Relaxed point defects in BaHf15O31 (P1)

Each is one defect in a periodic cell, named by the atoms that it adds and removes. Nearby atoms may have rearranged, and its site needn't be the most stable one. Unless it was free, the lattice is the bulk crystal's, which may come from another functional.

O in place of one Hf atom (Ba2Hf29O63, charge +4, atomic moments summing to 1.7 μB), loosely relaxed in r2SCAN:
94
Lattice="-6.5665 7.9166 0.0075 -0.135 -0.0204 -10.3227 -7.2799 -7.9152 0.0028" pbc="T T T"
Hf -3.887 -3.351 -10.258
Hf -10.825 -3.354 -10.183
Ba -6.937 0.033 -10.093
Ba -13.86 0.086 -10.103
Hf -10.478 0.307 -9.903
Hf -3.666 0.522 -9.871
Hf -7.478 -3.88 -9.847
Hf -7.104 4.041 -9.807
O -9.072 3.63 -9.068
O -9.396 -4.257 -9.009
O -3.458 -1.575 -8.96
O -10.383 -1.652 -8.849
O -11.708 -0.979 -8.79
O -4.764 -0.894 -8.78
O -5.37 -3.621 -8.726
O -5.068 4.313 -8.691
O -8.835 0.351 -8.577
O -6.882 2.397 -8.604
O -7.246 -5.512 -8.52
O -1.928 0.415 -8.527
O -10.936 1.68 -8.508
O -7.555 -2.222 -8.442
O -3.997 1.794 -8.42
O -7.263 5.698 -8.398
Hf -8.823 2.15 -7.621
Hf -9.243 -5.676 -7.546
Hf -5.809 -2.05 -7.387
Hf -5.64 -5.35 -7.275
Hf -2.03 -1.126 -7.251
Hf -5.446 5.836 -7.271
Hf -8.958 -1.278 -7.115
Hf -5.37 2.632 -7.125
O -7.013 -0.804 -6.428
O -10.202 3.137 -6.436
O -6.718 7.142 -6.414
O -3.908 -1.722 -6.329
O -3.318 3.082 -6.349
O -10.943 -1.58 -6.233
O -7.339 2.282 -6.21
O -5.883 -3.555 -6.054
O -7.751 -5.449 -6.023
O -9.21 0.476 -6.043
O -2.266 0.493 -5.991
O -5.433 4.365 -6.015
O -8.737 -2.804 -5.777
O -12.107 1.137 -5.827
O -5.138 1.092 -5.813
O -8.345 5.021 -5.529
Hf -3.909 -3.37 -5.123
Hf -7.48 -7.239 -4.96
Hf -10.718 -3.367 -5.042
Hf -7.092 0.698 -4.976
Hf -10.713 0.222 -4.661
Hf -7.472 -3.874 -4.577
Hf -3.809 0.249 -4.597
O -7.764 4.217 -4.621
O -9.302 -4.283 -3.778
O -5.676 -0.464 -3.845
O -12.653 -0.443 -3.844
O -8.82 3.732 -3.847
O -5.299 -3.724 -3.639
O -3.513 -1.752 -3.642
O -10.43 -1.654 -3.634
O -8.605 0.198 -3.575
O -7.111 -5.671 -3.494
O -1.69 0.275 -3.526
O -4.792 4.235 -3.468
O -6.798 2.01 -3.374
O -10.677 1.716 -3.345
O -3.835 1.617 -3.207
O -7.411 -2.345 -3.071
Hf -5.414 -2.006 -2.614
Hf -12.227 -1.977 -2.514
Hf -8.655 2.02 -2.385
Hf -1.831 2.163 -2.379
Hf -9.011 -1.413 -2.225
Hf -5.527 -5.304 -2.061
Hf -2.257 -1.215 -2.082
Hf -5.298 2.676 -2.12
O -6.828 6.477 -2.081
O -10.078 3.258 -1.412
O -3.152 3.205 -1.247
O -10.865 -1.523 -1.059
O -4.119 -1.442 -1.09
O -8.948 0.369 -1.103
O -7.545 -5.317 -1.032
O -5.736 -3.449 -0.961
O -2.141 0.497 -1.014
O -7.267 2.684 -1.022
O -5.405 4.51 -0.913
O -11.685 1.168 -0.782
O -4.888 1.3 -0.712
O -8.582 -2.564 -0.589
O -8.346 5.351 -0.616

O in place of one Hf atom (Ba2Hf29O63, charge -2), loosely relaxed in r2SCAN:
94
Lattice="-6.5665 7.9166 0.0075 -0.135 -0.0204 -10.3227 -7.2799 -7.9152 0.0028" pbc="T T T"
Ba -7.052 0.02 -10.257
Hf -3.915 -3.223 -10.189
Hf -10.736 -3.267 -10.12
Hf -7.416 -3.843 -9.822
Hf -3.719 0.214 -9.772
Hf -7.03 3.972 -9.762
Hf -10.739 0.207 -9.706
O -9.322 -4.3 -9.099
O -9.004 3.617 -9.128
O -3.385 -1.744 -8.777
O -12.424 -0.394 -8.785
O -4.988 4.258 -8.754
O -5.352 -3.572 -8.737
O -10.346 -1.747 -8.686
O -1.828 0.292 -8.597
O -8.866 0.355 -8.565
O -7.196 -5.45 -8.534
O -5.39 -0.156 -8.48
O -3.792 1.802 -8.479
O -6.875 2.399 -8.487
O -7.479 -2.199 -8.445
O -10.869 1.772 -8.433
O -7.164 5.594 -8.443
Hf -9.145 -5.796 -7.672
Hf -8.893 2.173 -7.643
Hf -5.26 6.019 -7.552
Hf -5.562 -1.818 -7.514
Hf -5.65 -5.267 -7.189
Hf -8.908 -1.313 -7.202
Hf -1.992 -1.322 -7.226
Hf -5.201 2.481 -7.242
O -3.245 3.102 -6.463
O -10.227 3.184 -6.469
O -6.598 7.06 -6.372
O -6.962 -0.86 -6.305
O -3.957 -1.564 -6.202
O -7.701 -5.469 -6.062
O -5.871 -3.503 -6.056
O -10.979 -1.58 -6.132
O -2.217 0.451 -6.07
O -5.514 4.274 -6.143
O -9.198 0.446 -6.017
O -7.4 2.372 -6.028
O -8.734 -2.803 -5.8
O -12.068 1.155 -5.78
O -8.343 5.11 -5.75
O -5.098 1.139 -5.726
Hf -10.632 -3.404 -5.113
Hf -7.507 -7.259 -4.993
Hf -3.723 -3.324 -5.031
Hf -7.043 0.605 -4.938
Hf -10.724 0.188 -4.657
Hf -7.054 3.942 -4.702
Hf -7.373 -3.821 -4.562
Hf -3.665 0.184 -4.498
O -8.96 3.51 -3.889
O -9.283 -4.254 -3.838
O -12.733 -0.447 -3.697
O -4.974 4.269 -3.682
O -5.278 -3.716 -3.596
O -10.462 -1.697 -3.574
O -3.634 -1.706 -3.645
O -5.702 -0.28 -3.614
O -1.717 0.504 -3.626
O -7.069 -5.627 -3.526
O -8.558 0.249 -3.521
O -6.762 2.257 -3.48
O -10.774 1.568 -3.236
O -3.89 1.709 -3.217
O -7.397 -2.273 -3.084
O -7.039 5.246 -2.866
Hf -5.308 -1.947 -2.562
Hf -4.998 5.895 -2.55
Hf -8.805 2.132 -2.377
Hf -1.906 2.155 -2.35
Hf -9.048 -1.347 -2.166
Hf -5.575 -5.306 -2.011
Hf -5.22 2.656 -1.989
O -8.017 5.936 -2.022
O -3.259 3.461 -1.421
O -10.135 3.271 -1.33
O -7.573 -5.238 -1.077
O -9.195 0.396 -1.077
O -10.952 -1.516 -1.032
O -7.281 2.624 -1.035
O -5.742 -3.46 -0.943
O -2.367 0.821 -0.913
O -5.464 4.574 -0.904
O -4.383 -1.379 -0.802
O -11.833 1.17 -0.699
O -8.21 5.317 -0.687
O -8.555 -2.495 -0.591
O -4.919 1.393 -0.568
Ba -0.167 -0.142 -0.254

O in place of one Hf atom (Ba2Hf29O63, charge -4), loosely relaxed in r2SCAN:
94
Lattice="-6.5665 7.9166 0.0075 -0.135 -0.0204 -10.3227 -7.2799 -7.9152 0.0028" pbc="T T T"
Hf -10.733 -3.256 -10.174
Hf -3.937 -3.257 -10.156
Ba -7.065 0.102 -10.202
Hf -7.409 -3.825 -9.822
Hf -3.72 0.159 -9.825
Hf -7.012 3.986 -9.792
Hf -10.765 0.2 -9.719
O -9.307 -4.272 -9.106
O -9.021 3.612 -9.131
O -12.463 -0.455 -8.858
O -4.998 4.266 -8.835
O -5.421 -3.582 -8.709
O -10.324 -1.738 -8.735
O -7.207 -5.474 -8.57
O -3.575 -1.775 -8.576
O -1.831 0.223 -8.628
O -7.458 -2.141 -8.462
O -8.904 0.376 -8.544
O -3.748 1.795 -8.545
O -6.896 2.399 -8.498
O -10.909 1.767 -8.446
O -7.195 5.547 -8.386
O -5.406 -0.005 -8.341
Hf -1.857 2.079 -7.727
Hf -8.89 2.186 -7.62
Hf -5.286 5.986 -7.576
Hf -5.531 -1.777 -7.509
Hf -5.199 2.362 -7.284
Hf -5.672 -5.25 -7.202
Hf -8.91 -1.303 -7.211
Hf -2.018 -1.342 -7.213
O -3.23 3.049 -6.512
O -10.252 3.18 -6.452
O -6.585 7.039 -6.371
O -6.967 -0.855 -6.278
O -10.969 -1.611 -6.194
O -5.49 4.231 -6.197
O -7.677 -5.491 -6.092
O -5.869 -3.483 -6.058
O -3.996 -1.523 -6.068
O -2.203 0.432 -6.072
O -7.4 2.312 -6.068
O -9.202 0.428 -6.015
O -8.703 -2.827 -5.851
O -12.049 1.153 -5.821
O -8.388 5.058 -5.829
O -5.067 1.135 -5.687
Hf -10.598 -3.434 -5.181
Hf -7.461 -7.279 -4.998
Hf -3.711 -3.325 -5.002
Hf -7.035 0.627 -4.94
Hf -7.003 4.037 -4.688
Hf -7.35 -3.811 -4.572
Hf -10.728 0.209 -4.643
Hf -3.632 0.136 -4.478
O -9.247 -4.282 -3.89
O -8.924 3.543 -3.877
O -12.601 -0.338 -3.74
O -4.764 4.131 -3.715
O -5.279 -3.699 -3.586
O -10.429 -1.693 -3.641
O -5.692 -0.273 -3.59
O -1.662 0.488 -3.618
O -7.035 -5.621 -3.55
O -3.611 -1.716 -3.54
O -8.53 0.272 -3.499
O -6.732 2.3 -3.496
O -6.868 5.496 -3.396
O -10.728 1.624 -3.264
O -3.837 1.646 -3.19
O -7.4 -2.275 -3.1
Hf -5.063 5.809 -2.705
Hf -5.331 -1.925 -2.521
Hf -8.77 2.16 -2.386
Hf -1.875 2.169 -2.371
Hf -9.076 -1.332 -2.17
Hf -5.554 -5.306 -2.025
Hf -5.182 2.63 -2.021
O -3.194 3.458 -1.44
O -10.104 3.254 -1.307
O -7.553 -5.214 -1.103
O -10.964 -1.533 -1.085
O -9.209 0.397 -1.071
O -7.265 2.579 -1.037
O -5.432 4.504 -1.022
O -5.711 -3.507 -0.942
O -2.369 0.912 -0.888
O -7.749 5.331 -0.763
O -2.479 -1.915 -0.688
O -4.72 -1.289 -0.659
O -11.84 1.159 -0.728
O -8.528 -2.478 -0.613
O -4.896 1.418 -0.55
Ba -0.199 -0.189 -0.375

O in place of one Hf atom (Ba2Hf29O63, charge +3, atomic moments summing to 0.9 μB), loosely relaxed in r2SCAN:
94
Lattice="-6.5665 7.9166 0.0075 -0.135 -0.0204 -10.3227 -7.2799 -7.9152 0.0028" pbc="T T T"
Hf -3.868 -3.371 -10.258
Hf -10.855 -3.359 -10.194
Ba -6.941 0.03 -10.114
Ba -13.854 0.097 -10.088
Hf -7.493 -3.876 -9.851
Hf -10.484 0.291 -9.913
Hf -3.67 0.506 -9.898
Hf -7.138 4.037 -9.814
O -9.405 -4.251 -9.011
O -9.091 3.581 -9.039
O -10.384 -1.665 -8.859
O -3.484 -1.577 -8.947
O -11.708 -0.996 -8.79
O -4.777 -0.874 -8.759
O -5.382 -3.614 -8.707
O -5.065 4.309 -8.664
O -8.841 0.34 -8.595
O -6.883 2.389 -8.602
O -7.261 -5.503 -8.521
O -1.943 0.415 -8.548
O -10.959 1.66 -8.518
O -7.555 -2.215 -8.443
O -4.001 1.787 -8.432
O -7.276 5.682 -8.396
Hf -8.819 2.126 -7.609
Hf -1.977 2.239 -7.555
Hf -5.804 -2.051 -7.379
Hf -5.643 -5.333 -7.295
Hf -2.043 -1.117 -7.267
Hf -5.454 5.823 -7.267
Hf -8.963 -1.288 -7.116
Hf -5.362 2.632 -7.128
O -6.724 7.164 -6.452
O -7.012 -0.807 -6.421
O -10.192 3.139 -6.433
O -3.318 3.101 -6.352
O -3.902 -1.724 -6.319
O -10.943 -1.597 -6.249
O -7.327 2.27 -6.204
O -9.215 0.468 -6.068
O -7.765 -5.435 -6.022
O -5.878 -3.549 -6.037
O -2.279 0.502 -6.02
O -5.445 4.362 -6
O -12.104 1.175 -5.853
O -8.735 -2.792 -5.762
O -5.116 1.094 -5.804
O -8.327 5.02 -5.518
Hf -3.898 -3.37 -5.116
Hf -7.466 -7.238 -4.972
Hf -10.736 -3.358 -5.021
Hf -7.062 0.694 -4.968
Hf -10.732 0.226 -4.681
Hf -7.469 -3.865 -4.571
Hf -3.77 0.255 -4.572
O -7.754 4.208 -4.615
O -12.609 -0.449 -3.962
O -9.3 -4.258 -3.758
O -5.639 -0.46 -3.834
O -8.815 3.722 -3.845
O -5.278 -3.722 -3.627
O -3.466 -1.758 -3.619
O -10.426 -1.647 -3.645
O -8.589 0.194 -3.587
O -1.712 0.311 -3.562
O -7.103 -5.667 -3.5
O -4.828 4.275 -3.452
O -10.677 1.711 -3.352
O -6.792 2.011 -3.372
O -3.84 1.662 -3.22
O -7.387 -2.332 -3.068
Hf -5.371 -1.998 -2.598
Hf -12.291 -1.909 -2.515
Hf -8.658 2.007 -2.396
Hf -1.83 2.152 -2.389
Hf -9.015 -1.425 -2.245
Hf -5.527 -5.302 -2.06
Hf -2.15 -1.257 -2.052
Hf -5.298 2.697 -2.112
O -6.773 6.588 -1.973
O -10.089 3.227 -1.417
O -3.141 3.185 -1.235
O -10.886 -1.525 -1.064
O -4.114 -1.419 -1.075
O -8.955 0.353 -1.117
O -7.542 -5.313 -1.036
O -5.731 -3.446 -0.957
O -2.133 0.484 -1.022
O -7.286 2.673 -1.024
O -5.395 4.465 -0.878
O -11.686 1.153 -0.8
O -4.897 1.296 -0.721
O -8.591 -2.567 -0.6
O -8.444 5.277 -0.561

O in place of one Hf atom (Ba2Hf29O63, charge +1, atomic moments summing to 0.9 μB), loosely relaxed in r2SCAN:
94
Lattice="-6.5665 7.9166 0.0075 -0.135 -0.0204 -10.3227 -7.2799 -7.9152 0.0028" pbc="T T T"
Hf -10.802 -3.313 -10.256
Ba -7.048 -0.022 -10.309
Ba -13.958 0.003 -10.183
Hf -4.021 -3.284 -10.117
Hf -10.52 0.413 -9.873
Hf -7.516 -3.868 -9.81
Hf -7 3.933 -9.744
Hf -3.856 0.139 -9.589
O -8.977 3.67 -9.145
O -9.392 -4.211 -9.01
O -10.391 -1.572 -8.928
O -11.743 -0.938 -8.836
O -5.477 -3.608 -8.721
O -4.994 4.267 -8.739
O -7.259 -5.562 -8.568
O -3.571 -1.8 -8.621
O -1.978 0.293 -8.62
O -8.811 0.416 -8.581
O -7.519 -2.16 -8.461
O -10.903 1.793 -8.49
O -3.85 1.823 -8.465
O -6.851 2.414 -8.5
O -7.17 5.667 -8.524
O -5.456 -0.103 -8.385
Hf -1.937 2.142 -7.643
Hf -8.853 2.195 -7.594
Hf -5.587 -1.853 -7.471
Hf -5.416 5.798 -7.354
Hf -5.672 -5.256 -7.216
Hf -2.068 -1.333 -7.199
Hf -5.237 2.418 -7.164
Hf -8.851 -1.265 -7.126
O -10.25 3.188 -6.482
O -6.618 7.133 -6.502
O -3.291 3.067 -6.41
O -10.919 -1.673 -6.325
O -6.983 -0.872 -6.264
O -7.706 -5.44 -6.072
O -5.86 -3.488 -6.067
O -3.997 -1.538 -6.11
O -2.225 0.434 -6.085
O -9.214 0.474 -6.051
O -7.347 2.314 -6.068
O -5.533 4.269 -6.067
O -8.687 -2.808 -5.798
O -12.059 1.176 -5.844
O -8.355 5.084 -5.831
O -5.076 1.092 -5.678
Hf -10.572 -3.384 -5.111
Hf -7.462 -7.246 -5.037
Hf -3.725 -3.33 -5.029
Hf -7.013 0.628 -4.901
Hf -7.318 -3.787 -4.579
Hf -10.726 0.268 -4.641
Hf -7.074 4.042 -4.582
Hf -3.643 0.127 -4.488
O -8.956 3.53 -3.888
O -9.226 -4.223 -3.797
O -12.623 -0.362 -3.835
O -10.433 -1.648 -3.709
O -1.657 0.491 -3.666
O -5.286 -3.713 -3.6
O -3.6 -1.736 -3.562
O -5.677 -0.272 -3.551
O -4.729 4.149 -3.621
O -7.075 -5.604 -3.528
O -8.564 0.292 -3.535
O -6.746 2.286 -3.453
O -10.75 1.635 -3.226
O -3.799 1.643 -3.189
O -6.918 5.438 -3.228
O -7.393 -2.269 -3.091
Hf -5.073 5.869 -2.698
Hf -9.116 -5.739 -2.507
Hf -5.316 -1.953 -2.53
Hf -8.771 2.178 -2.388
Hf -9.067 -1.367 -2.248
Hf -5.589 -5.296 -2.046
Hf -5.162 2.603 -2.008
O -1.917 -1.156 -1.605
O -3.176 3.234 -1.313
O -10.112 3.3 -1.295
O -10.951 -1.553 -1.169
O -2.348 0.095 -1.104
O -9.125 0.416 -1.133
O -7.67 -5.401 -1.032
O -7.249 2.641 -1.008
O -5.831 -3.545 -0.94
O -5.419 4.514 -0.945
O -4.515 -1.459 -0.682
O -11.8 1.207 -0.695
O -8.633 -2.556 -0.629
O -4.809 1.274 -0.597
O -8.474 5.829 -0.625

O in place of one Hf atom (Ba2Hf29O63, charge -1, atomic moments summing to 0.9 μB), loosely relaxed in r2SCAN:
94
Lattice="-6.5665 7.9166 0.0075 -0.135 -0.0204 -10.3227 -7.2799 -7.9152 0.0028" pbc="T T T"
Ba -7.058 0.026 -10.27
Hf -3.918 -3.266 -10.182
Hf -10.738 -3.259 -10.122
Hf -7.429 -3.86 -9.821
Hf -10.744 0.196 -9.731
Hf -7.017 3.973 -9.747
Hf -3.742 0.125 -9.618
O -9.342 -4.313 -9.101
O -8.996 3.587 -9.137
O -12.466 -0.439 -8.882
O -5.365 -3.604 -8.736
O -3.401 -1.798 -8.723
O -10.365 -1.74 -8.684
O -4.989 4.252 -8.749
O -8.858 0.346 -8.585
O -1.859 0.27 -8.602
O -7.213 -5.475 -8.538
O -5.418 -0.189 -8.482
O -6.856 2.381 -8.497
O -7.48 -2.217 -8.447
O -10.882 1.735 -8.425
O -3.819 1.772 -8.433
O -7.174 5.569 -8.412
Hf -1.88 2.118 -7.664
Hf -8.887 2.155 -7.647
Hf -5.256 6.032 -7.573
Hf -5.563 -1.861 -7.496
Hf -5.656 -5.276 -7.201
Hf -8.903 -1.305 -7.216
Hf -1.979 -1.34 -7.191
Hf -5.218 2.506 -7.21
O -3.247 3.115 -6.457
O -10.22 3.188 -6.476
O -6.588 7.081 -6.385
O -6.957 -0.872 -6.303
O -3.962 -1.564 -6.18
O -7.709 -5.461 -6.065
O -5.868 -3.508 -6.061
O -10.98 -1.551 -6.143
O -2.209 0.446 -6.053
O -5.5 4.307 -6.128
O -9.182 0.459 -6.027
O -7.372 2.383 -6.038
O -8.741 -2.79 -5.809
O -12.073 1.163 -5.773
O -5.091 1.131 -5.721
O -8.336 5.12 -5.727
Hf -10.646 -3.369 -5.132
Hf -7.507 -7.247 -4.991
Hf -3.717 -3.33 -5.021
Hf -7.025 0.602 -4.945
Hf -10.712 0.201 -4.672
Hf -7.048 3.955 -4.696
Hf -7.362 -3.792 -4.581
Hf -3.661 0.177 -4.492
O -8.944 3.509 -3.88
O -9.284 -4.207 -3.845
O -12.733 -0.421 -3.687
O -4.979 4.283 -3.668
O -5.268 -3.713 -3.6
O -10.462 -1.679 -3.582
O -3.617 -1.706 -3.628
O -5.687 -0.272 -3.598
O -1.706 0.526 -3.589
O -7.081 -5.591 -3.535
O -8.542 0.256 -3.522
O -6.746 2.271 -3.489
O -3.882 1.749 -3.254
O -10.753 1.58 -3.244
O -7.382 -2.265 -3.086
O -7.029 5.26 -2.85
Hf -5.287 -1.954 -2.558
Hf -4.988 5.925 -2.546
Hf -8.787 2.12 -2.382
Hf -1.902 2.241 -2.426
Hf -9.037 -1.346 -2.175
Hf -5.574 -5.313 -2.028
Hf -5.214 2.707 -2.045
O -8.024 5.926 -2.005
O -3.267 3.5 -1.453
O -10.12 3.249 -1.328
O -7.624 -5.277 -1.08
O -9.191 0.398 -1.082
O -10.942 -1.505 -1.036
O -7.181 2.576 -1.032
O -5.756 -3.494 -0.949
O -2.559 0.914 -0.89
O -5.457 4.587 -0.899
O -4.379 -1.416 -0.762
O -11.853 1.157 -0.724
O -8.205 5.299 -0.666
O -8.554 -2.498 -0.592
O -4.784 1.334 -0.635
Ba -0.237 -0.062 -0.275

O in place of one Hf atom (Ba2Hf29O63, charge -3, atomic moments summing to 0.9 μB), loosely relaxed in r2SCAN:
94
Lattice="-6.5665 7.9166 0.0075 -0.135 -0.0204 -10.3227 -7.2799 -7.9152 0.0028" pbc="T T T"
Hf -10.743 -3.259 -10.183
Ba -7.073 0.047 -10.241
Hf -4.001 -3.277 -10.136
Hf -7.45 -3.846 -9.815
Hf -3.737 0.202 -9.793
Hf -6.97 3.933 -9.759
Hf -10.728 0.216 -9.71
O -8.993 3.632 -9.153
O -9.338 -4.294 -9.102
O -12.428 -0.393 -8.805
O -4.996 4.267 -8.807
O -5.425 -3.593 -8.696
O -3.507 -1.773 -8.683
O -10.341 -1.741 -8.727
O -7.221 -5.492 -8.568
O -1.855 0.253 -8.614
O -8.883 0.37 -8.555
O -7.478 -2.172 -8.46
O -10.88 1.797 -8.458
O -3.796 1.792 -8.492
O -6.868 2.373 -8.503
O -7.172 5.585 -8.474
O -5.412 -0.093 -8.408
Hf -1.879 2.093 -7.697
Hf -8.887 2.187 -7.634
Hf -5.256 6.005 -7.576
Hf -5.563 -1.797 -7.495
Hf -5.675 -5.271 -7.201
Hf -8.917 -1.306 -7.207
Hf -2.002 -1.345 -7.231
Hf -5.21 2.425 -7.218
O -3.246 3.063 -6.475
O -10.249 3.162 -6.456
O -6.594 7.027 -6.39
O -6.966 -0.865 -6.284
O -10.957 -1.594 -6.187
O -5.495 4.267 -6.173
O -7.691 -5.493 -6.087
O -5.875 -3.511 -6.055
O -3.981 -1.552 -6.127
O -2.205 0.419 -6.07
O -7.372 2.315 -6.08
O -9.195 0.437 -6.019
O -8.707 -2.821 -5.839
O -12.055 1.143 -5.825
O -8.379 5.045 -5.849
O -5.072 1.121 -5.696
Hf -10.6 -3.409 -5.15
Hf -7.47 -7.286 -5.006
Hf -3.713 -3.337 -5.022
Hf -7.04 0.623 -4.942
Hf -7.011 4.043 -4.675
Hf -7.359 -3.814 -4.565
Hf -10.727 0.211 -4.645
Hf -3.632 0.135 -4.487
O -9.255 -4.28 -3.874
O -8.928 3.536 -3.89
O -12.616 -0.349 -3.748
O -4.783 4.149 -3.694
O -5.282 -3.705 -3.588
O -10.441 -1.685 -3.63
O -3.604 -1.725 -3.566
O -5.691 -0.281 -3.598
O -1.675 0.482 -3.629
O -7.042 -5.627 -3.549
O -8.535 0.271 -3.503
O -6.74 2.293 -3.488
O -10.733 1.624 -3.256
O -6.901 5.478 -3.338
O -3.846 1.646 -3.199
O -7.409 -2.278 -3.085
Hf -5.078 5.831 -2.682
Hf -5.33 -1.932 -2.539
Hf -8.779 2.16 -2.388
Hf -1.888 2.152 -2.376
Hf -9.084 -1.334 -2.174
Hf -5.562 -5.294 -2.037
Hf -5.184 2.634 -2.023
O -3.203 3.438 -1.434
O -10.101 3.322 -1.338
O -7.565 -5.247 -1.095
O -10.986 -1.516 -1.071
O -9.204 0.4 -1.077
O -7.281 2.616 -1.033
O -5.42 4.499 -0.989
O -5.75 -3.508 -0.925
O -2.393 0.871 -0.903
O -7.666 5.422 -0.834
O -2.325 -1.988 -0.718
O -4.626 -1.34 -0.701
O -11.8 1.209 -0.704
O -8.565 -2.496 -0.608
O -4.924 1.413 -0.546
Ba -0.153 -0.041 -0.293

Ba in place of one O atom (Ba3Hf30O61, charge +2), loosely relaxed in r2SCAN:
94
Lattice="-6.5665 7.9166 0.0075 -0.135 -0.0204 -10.3227 -7.2799 -7.9152 0.0028" pbc="T T T"
Hf -10.758 -3.395 -10.114
Hf -3.761 -3.189 -10.126
Hf -7.38 -3.797 -9.78
Ba -0.451 -0.141 -9.755
Hf -7.099 4.021 -9.83
Hf -3.813 0.278 -9.686
Hf -10.449 -0.06 -9.495
O -9.253 -4.276 -9.054
O -9.011 3.594 -9.085
O -5.333 -3.631 -8.777
O -5.065 4.373 -8.775
O -3.445 -1.728 -8.684
O -12.204 -0.452 -8.712
O -3.941 2.031 -8.695
O -7.185 -5.528 -8.58
O -10.18 -1.881 -8.634
O -5.437 -0.202 -8.586
O -6.891 2.398 -8.571
O -8.736 0.271 -8.475
O -10.795 1.685 -8.529
O -7.419 -2.217 -8.431
O -7.215 5.6 -8.349
O -2.192 0.415 -8.247
Hf -8.84 2.163 -7.666
Hf -9.182 -5.63 -7.592
Hf -5.537 -1.874 -7.54
Hf -5.247 5.978 -7.44
Hf -5.605 -5.33 -7.275
Hf -5.302 2.581 -7.316
Hf -8.823 -1.398 -7.12
Hf -2.027 -1.353 -7.076
O -10.201 3.12 -6.488
O -6.623 7.126 -6.466
O -3.334 2.994 -6.379
O -6.927 -0.985 -6.23
O -7.698 -5.486 -6.087
O -5.821 -3.579 -6.12
O -10.918 -1.625 -6.107
O -4 -1.551 -6.122
O -7.437 2.401 -6.071
O -5.523 4.318 -6.118
O -9.12 0.377 -5.976
O -8.772 -2.974 -5.879
O -12.026 1.123 -5.856
O -5.233 1.123 -5.894
O -8.362 5.057 -5.755
O -2.129 0.349 -5.718
Hf -10.661 -3.445 -5.05
Hf -3.667 -3.393 -5.118
Hf -7.403 -7.273 -5.024
Hf -7.173 0.632 -5.01
Hf -7.362 -3.75 -4.664
Hf -10.721 0.156 -4.676
Hf -3.867 0.265 -4.726
Hf -7.031 3.974 -4.609
O -12.571 -0.565 -3.954
O -9.237 -4.287 -3.797
O -8.994 3.566 -3.793
O -5.195 -3.372 -3.683
O -5.722 -0.178 -3.699
O -4.957 4.033 -3.68
O -6.917 -5.457 -3.583
O -3.424 -1.493 -3.571
O -10.487 -1.816 -3.535
O -6.817 2.211 -3.507
O -8.607 0.244 -3.441
O -3.673 1.594 -3.273
O -10.82 1.667 -3.305
O -1.161 0.375 -3.233
O -7.119 5.451 -3.181
O -7.395 -2.25 -3.103
Hf -5.265 -1.687 -2.564
Hf -5.155 5.688 -2.524
Hf -8.859 2.101 -2.374
Hf -9.082 -5.74 -2.347
Hf -5.546 -4.649 -2.168
Hf -9.09 -1.437 -2.186
Hf -1.932 -1.272 -2.132
Hf -5.215 2.478 -2.072
Ba -12.518 0.589 -1.741
O -3.2 3.196 -1.29
O -10.303 3.207 -1.233
O -7.333 -5.178 -1.08
O -11.038 -1.645 -0.965
O -3.883 -1.44 -1.037
O -9.456 0.378 -1.037
O -2.195 0.519 -0.968
O -7.345 2.516 -1.042
O -5.457 4.281 -1.007
O -5.804 -3.008 -0.931
O -4.924 1.039 -0.804
O -8.608 -2.558 -0.594
O -8.226 5.331 -0.58
Ba -7.006 -0.032 -0.009

Ba in place of one O atom (Ba3Hf30O61, charge +4), loosely relaxed in r2SCAN:
94
Lattice="-6.5665 7.9166 0.0075 -0.135 -0.0204 -10.3227 -7.2799 -7.9152 0.0028" pbc="T T T"
Ba -0.191 -0.061 -10.303
Hf -3.878 -3.274 -10.194
Hf -10.696 -3.144 -10.073
Hf -7.454 -3.9 -9.821
Hf -7.083 4.192 -9.83
Hf -3.753 0.258 -9.708
Ba -7.61 0.525 -9.592
O -5.556 -0.645 -9.378
Hf -10.864 0.376 -9.282
O -9.412 -4.371 -9.131
O -8.99 3.739 -9.102
O -5.471 -3.545 -8.898
O -3.49 -1.722 -8.751
O -10.184 -1.541 -8.793
O -4.927 4.434 -8.667
O -1.923 0.319 -8.593
O -7.278 -5.503 -8.525
O -10.873 2.174 -8.509
O -6.877 2.653 -8.458
O -7.125 5.791 -8.486
O -7.598 -2.342 -8.352
O -12.431 -0.101 -8.326
O -3.966 1.619 -8.288
Hf -5.585 -1.852 -7.745
O -9.189 0.619 -7.741
Hf -1.946 2.148 -7.642
Hf -8.894 2.661 -7.419
Hf -5.36 6.053 -7.373
Hf -2.052 -1.308 -7.261
Hf -5.752 -5.324 -7.195
Hf -5.24 2.712 -7.216
Hf -8.874 -1.358 -7.095
O -6.9 -0.56 -6.795
O -3.264 3.254 -6.531
O -3.989 -1.525 -6.259
O -8.529 4.684 -6.25
O -5.85 -3.489 -6.191
O -10.919 -1.527 -6.179
O -2.223 0.483 -6.058
O -10.383 2.774 -6.101
O -6.78 6.841 -6.138
O -7.765 -5.486 -6.047
O -7.31 2.412 -6.038
O -5.505 4.42 -6.02
O -12.248 1.033 -5.852
O -5.023 1.268 -5.778
O -8.701 -2.791 -5.692
Hf -3.764 -3.368 -5.228
Hf -6.921 0.603 -5.168
Hf -10.641 -3.358 -5.071
O -8.857 0.049 -5.051
Hf -7.558 -7.309 -4.976
Hf -7.435 -3.969 -4.651
Hf -10.851 0.197 -4.694
Hf -3.749 0.182 -4.681
Hf -7.041 4.02 -4.606
O -5.653 -0.645 -4.102
O -9.336 -4.382 -3.85
O -8.928 3.694 -3.877
O -5.257 -4.038 -3.78
O -3.517 -1.838 -3.728
O -10.521 -1.691 -3.637
O -12.677 -0.252 -3.628
O -4.945 4.243 -3.603
O -7.196 -5.727 -3.472
O -1.775 0.256 -3.545
O -6.809 2.193 -3.508
O -10.603 1.495 -3.203
O -7.09 5.614 -3.164
O -7.373 -2.411 -3.131
O -4 1.519 -3.111
Hf -5.367 -2.45 -2.736
Hf -5.045 5.995 -2.592
Hf -8.786 2.282 -2.43
Hf -1.884 2.108 -2.336
Hf -9.067 -1.614 -2.187
Hf -2.182 -1.412 -2.243
Hf -5.557 -5.535 -2.007
Hf -5.073 2.918 -1.928
Ba -6.009 0.119 -1.815
O -8.547 0.249 -1.848
O -3.15 3.499 -1.422
O -4.069 -1.698 -1.269
O -10.122 3.225 -1.317
O -5.808 -3.62 -1.104
O -10.867 -1.494 -1.112
O -2.361 0.356 -1.091
O -7.614 -5.452 -1.02
O -7.203 2.713 -1.045
O -5.434 4.733 -0.907
O -8.524 -2.561 -0.562
O -11.678 1.079 -0.6
O -8.246 5.425 -0.633
O -4.767 1.649 -0.421
